Relaxed surfaces of SiHfSe (P4/nmm)

Miller indices refer to the conventional cell with roughly a = 3.6 Å, c = 8.3 Å. A slab's termination, or an adsorbate's site, needn't be the most stable one. Unless it was free, the lattice is the bulk crystal's, which may come from another functional.

A (001) slab (4 Hf, 4 Se and 4 Si atoms), relaxed in r2SCAN+rVV10:
12
Lattice="3.5868 0 0 0 3.5868 0 0 0 29.6817" pbc="T T F"
Se 2.69 2.69 7.411
Hf 0.897 0.897 8.553
Si 2.69 0.897 10.656
Si 0.897 2.69 10.656
Hf 2.69 2.69 12.777
Se 0.897 0.897 13.802
Se 2.69 2.69 15.879
Hf 0.897 0.897 16.905
Si 2.69 0.897 19.025
Si 0.897 2.69 19.025
Hf 2.69 2.69 21.129
Se 0.897 0.897 22.271

A (111) slab (10 Hf, 10 Se and 10 Si atoms), relaxed in r2SCAN+rVV10:
30
Lattice="5.0726 0 0 2.5363 8.7626 0 0 0 25.9141" pbc="T T F"
Se 2.536 2.574 7.547
Hf 5.073 1.708 7.826
Si 3.815 8.06 8.114
Si 6.33 8.06 8.114
Se 5.073 4.685 8.238
Hf 2.536 5.627 8.725
Hf 2.536 0.97 9.967
Se 5.073 1.986 10.346
Si 3.8 7.322 10.501
Si 6.345 7.322 10.501
Se 2.536 3.922 10.772
Hf 5.073 4.893 11.078
Hf 5.073 0.188 12.409
Se 2.536 1.186 12.658
Si 3.811 6.56 12.957
Si 6.335 6.56 12.957
Se 5.073 3.172 13.256
Hf 2.536 4.17 13.505
Hf 5.073 8.227 14.836
Se 5.073 0.436 15.142
Si 3.8 5.799 15.413
Si 6.345 5.799 15.413
Se 2.536 2.372 15.568
Hf 5.073 3.388 15.947
Hf 2.536 7.494 17.189
Se 5.073 8.436 17.676
Si 3.815 5.06 17.8
Si 6.33 5.06 17.8
Hf 2.536 2.65 18.088
Se 5.073 1.784 18.367

A (212) slab (14 Hf, 14 Se and 14 Si atoms), relaxed in r2SCAN+rVV10:
42
Lattice="8.0204 0 0 1.6041 8.9802 0 0 0 25.4863" pbc="T T F"
Se 8.471 7.327 7.384
Si 7.722 1.969 7.897
Hf 2.651 8.476 8.198
Si 1.998 2.127 8.689
Hf 8.533 4.444 8.697
Se 5.201 7.966 8.755
Se 2.903 5.618 8.884
Hf 6 0.142 9.349
Si 4.394 2.434 9.329
Si 6.808 2.726 10.061
Hf 5.167 4.987 10.152
Se 7.588 6.234 10.432
Se 1.948 8.439 10.622
Hf 2.824 0.683 10.906
Si 1.199 2.986 10.879
Si 3.613 3.265 11.611
Hf 2.006 5.58 11.569
Se 5.233 0.06 11.962
Se 4.413 6.831 11.97
Hf 7.6 1.335 12.43
Si 5.997 3.573 12.369
Si 8.44 3.877 13.118
Hf 6.837 6.114 13.057
Se 2.003 0.619 13.517
Se 9.204 7.39 13.524
Hf 4.411 1.87 13.917
Si 2.803 4.185 13.875
Si 5.217 4.464 14.607
Hf 3.592 6.766 14.58
Se 6.073 7.991 14.864
Se 6.849 1.215 15.054
Hf 1.249 2.462 15.335
Si 7.629 4.724 15.426
Hf 8.437 7.307 16.137
Si 2.022 5.016 16.158
Se 3.513 1.832 16.603
Se 2.819 8.464 16.731
Hf 5.904 3.005 16.789
Si 4.419 5.323 16.798
Hf 5.369 7.954 17.289
Si 6.715 5.481 17.589
Se 5.966 0.123 18.102

A (113) slab (12 Hf, 12 Se and 12 Si atoms), relaxed in r2SCAN+rVV10:
36
Lattice="5.0726 0 0 2.5363 11.3245 0 0 0 26.743" pbc="T T F"
Se 5.073 3.108 7.538
Hf 2.536 3.848 8.34
Si 3.81 6.247 8.742
Si 6.335 6.247 8.742
Se 2.536 1.377 9.311
Hf 2.536 8.504 9.43
Se 5.073 9.321 9.538
Hf 5.073 2.195 10.05
Si 1.28 4.59 10.622
Si 3.793 4.59 10.622
Se 2.536 10.991 11.073
Hf 5.073 6.975 11.154
Se 2.536 7.718 11.848
Hf 2.536 0.416 11.865
Si 1.266 2.83 12.464
Si 3.806 2.83 12.464
Hf 2.536 5.227 13.034
Se 5.073 9.254 13.011
Se 5.073 5.975 13.732
Hf 2.536 10.002 13.709
Si 1.27 1.074 14.279
Si 3.803 1.074 14.279
Hf 5.073 3.488 14.878
Se 2.536 7.511 14.895
Hf 5.073 8.253 15.589
Se 2.536 4.238 15.67
Si 3.793 10.639 16.121
Si 6.352 10.639 16.121
Hf 2.536 1.709 16.693
Se 5.073 5.908 17.205
Hf 2.536 6.725 17.313
Se 5.073 2.527 17.432
Si 3.81 8.982 18.001
Si 6.335 8.982 18.001
Hf 5.073 0.056 18.403
Se 2.536 0.796 19.205

A (112) slab (10 Hf, 10 Se and 10 Si atoms), relaxed in r2SCAN+rVV10:
30
Lattice="5.0726 0 0 0 9.8021 0 0 0 24.768" pbc="T T F"
Se 0 4.029 7.427
Hf 2.536 4.813 8.113
Si 1.248 7.237 8.11
Si 3.825 7.237 8.11
Se 0 0.629 8.342
Hf 2.536 9.575 8.353
Se 2.536 2.536 9.518
Hf 0 3.423 10.099
Si 1.275 5.926 10.243
Si 3.798 5.926 10.243
Hf 0 8.384 10.332
Se 2.536 9.262 10.874
Se 0 1.206 11.734
Hf 2.536 2.087 12.279
Si 1.258 4.552 12.384
Si 3.815 4.552 12.384
Hf 2.536 7.017 12.489
Se 0 7.898 13.034
Se 2.536 9.644 13.894
Hf 0 0.72 14.436
Si 1.275 3.178 14.525
Si 3.798 3.178 14.525
Hf 0 5.681 14.669
Se 2.536 6.569 15.25
Se 0 8.475 16.426
Hf 2.536 9.332 16.415
Si 1.248 1.867 16.658
Si 3.825 1.867 16.658
Hf 2.536 4.291 16.655
Se 0 5.076 17.341

A (313) slab (20 Hf, 20 Se and 20 Si atoms), relaxed in r2SCAN+rVV10:
60
Lattice="9.1223 0 0 -1.4103 11.2546 0 0 0 26.2975" pbc="T T F"
Se 0.476 9.828 7.415
Si 5.838 10.003 7.914
Se 0.422 6.326 8.423
Hf 0.338 0.405 8.467
Hf 3.258 10.207 8.786
Si 5.806 6.468 8.906
Si 6.687 0.817 9.029
Se 3.093 1.061 9.249
Hf 8.02 8.382 9.183
Se 0.399 2.908 9.375
Hf 3.258 6.753 9.801
Si 5.962 2.998 9.948
Si 5.28 8.644 9.926
Hf 7.939 5.011 10.187
Se 1.631 8.794 10.383
Hf 3.297 3.219 10.805
Se -0.933 10.657 10.781
Si 5.249 5.227 10.95
Si 4.557 10.866 11.081
Hf 7.97 1.582 11.351
Se 1.638 5.333 11.389
Se 8.134 7.291 11.678
Hf 1.865 11.107 11.806
Si 5.277 1.808 12.076
Si 4.532 7.417 12.101
Hf 6.47 9.357 12.422
Se 1.619 1.917 12.468
Se 8.143 3.917 12.704
Hf 1.879 7.66 12.886
Si 4.552 3.996 13.137
Si 3.82 9.627 13.16
Hf 6.494 5.964 13.411
Se 0.229 9.706 13.593
Se 8.163 0.452 13.829
Hf 1.903 4.266 13.875
Si 4.505 0.561 14.222
Si 3.84 6.206 14.197
Hf 6.507 2.516 14.492
Se 0.238 6.332 14.62
Hf 1.813 0.787 14.946
Se 6.735 8.29 14.908
Si 3.815 2.758 15.216
Si 3.123 8.397 15.347
Se 0.183 2.966 15.516
Hf 5.075 10.404 15.493
Se 6.741 4.829 15.914
Hf 0.433 8.612 16.111
Si 2.41 10.626 16.349
Si 3.092 4.98 16.371
Hf 5.114 6.87 16.496
Se -1.149 10.715 16.923
Se 6.69 1.308 17.048
Hf 0.353 5.242 17.114
Si 3.095 1.552 17.269
Si 2.567 7.155 17.392
Hf 5.114 3.417 17.512
Hf 0.322 1.964 17.83
Se 7.95 7.298 17.875
Si 2.535 3.621 18.383
Se 7.896 3.796 18.883
